Relaxed structures: BeOsSi

In BeOsSi, one Si atom in 9 was replaced by N or In. All runs used one cell of 27 atoms, in which the atoms and the lattice relaxed.

N substituting for Si in BeOsSi (I4mm), 1 in 9, relaxed in r2SCAN (VASP):
27
Lattice="-4.5354 -4.4506 -3.8243 -4.4981 4.4506 3.7805 -4.5354 4.4506 -3.8243" pbc="T T T"
Si -10.368 1.482 -6.297
Be -6.107 0.003 -5.096
Be -9.093 3.004 -5.074
Be -6.107 2.962 -5.096
Os -4.604 -1.465 -3.857
Os -7.593 1.482 -3.876
Os -4.554 1.482 -3.715
Si -6.132 0.017 -2.56
Si -6.132 2.947 -2.56
Si -9.135 3.036 -2.584
Si -3.064 -0.042 -2.506
Si -3.064 3.006 -2.506
N -7.652 5.933 -2.3
Be -7.602 1.482 -1.319
Be -4.693 1.482 -1.254
Be -1.509 1.482 -1.259
Be -7.639 4.487 -1.282
Be -7.639 7.378 -1.282
Be -4.557 4.41 -1.249
Os -6.138 -0.046 -0.112
Os -3.101 0.027 -0.072
Os -3.101 2.937 -0.072
Os -6.138 3.01 -0.112
Os -0.069 -0.021 -0.033
Os -6.05 5.933 0.055
Si -7.46 1.482 1.23
Si -4.599 4.379 1.24

N substituting for Si in BeOsSi (I4mm), 1 in 9, relaxed in PBEsol (VASP):
27
Lattice="-4.5186 -4.4377 -3.8208 -4.48 4.4377 3.7756 -4.5186 4.4377 -3.8208" pbc="T T T"
Si -10.353 1.478 -6.293
Be -6.065 0.02 -5.097
Be -6.065 2.935 -5.097
Be -9.058 2.993 -5.072
Os -4.585 -1.463 -3.853
Os -7.564 1.478 -3.872
Os -4.528 1.478 -3.73
Si -6.101 0.016 -2.554
Si -6.101 2.939 -2.554
Si -9.098 3.02 -2.575
Si -11.957 5.916 -2.589
Si -3.051 -0.042 -2.499
Si -3.051 2.997 -2.499
N -7.685 5.916 -2.309
Be -7.568 1.478 -1.319
Be -4.668 1.478 -1.254
Be -1.509 1.478 -1.255
Be -4.54 4.401 -1.251
Be -7.606 4.47 -1.287
Be -7.606 7.361 -1.287
Os -6.107 -0.042 -0.111
Os -3.091 0.032 -0.062
Os -3.091 2.924 -0.062
Os -6.107 2.997 -0.111
Os -0.066 -0.019 -0.032
Os -6.03 5.916 0.043
Si -4.58 4.374 1.246

In substituting for Si in BeOsSi (I4mm), 1 in 9, relaxed in r2SCAN (VASP):
{"group": "I4mm", "cell": {"a": 9.042, "c": 7.706}, "sites": [["Be", "2a", 0, 0, 0.3381], ["Be", "8c", 0.1719, 0.1719, 0.8416], ["Be", "8d", 0, 0.3359, 0.3352], ["In", "2a", 0, 0, 0.6858], ["Os", "2a", 0, 0, 0.0221], ["Os", "8c", 0.172, 0.172, 0.4915], ["Os", "8d", 0, 0.3337, 0.9989], ["Si", "8c", 0.168, 0.168, 0.1715], ["Si", "8d", 0, 0.332, 0.6668]]}

In substituting for Si in BeOsSi (I4mm), 1 in 9, relaxed in PBEsol (VASP):
{"group": "I4mm", "cell": {"a": 9.012, "c": 7.706}, "sites": [["Be", "2a", 0, 0, 0.3381], ["Be", "8c", 0.1714, 0.1714, 0.8413], ["Be", "8d", 0, 0.3357, 0.3351], ["In", "2a", 0, 0, 0.6855], ["Os", "2a", 0, 0, 0.0211], ["Os", "8c", 0.1719, 0.1719, 0.4914], ["Os", "8d", 0, 0.3337, 0.9984], ["Si", "8c", 0.1679, 0.1679, 0.1721], ["Si", "8d", 0, 0.3322, 0.6675]]}
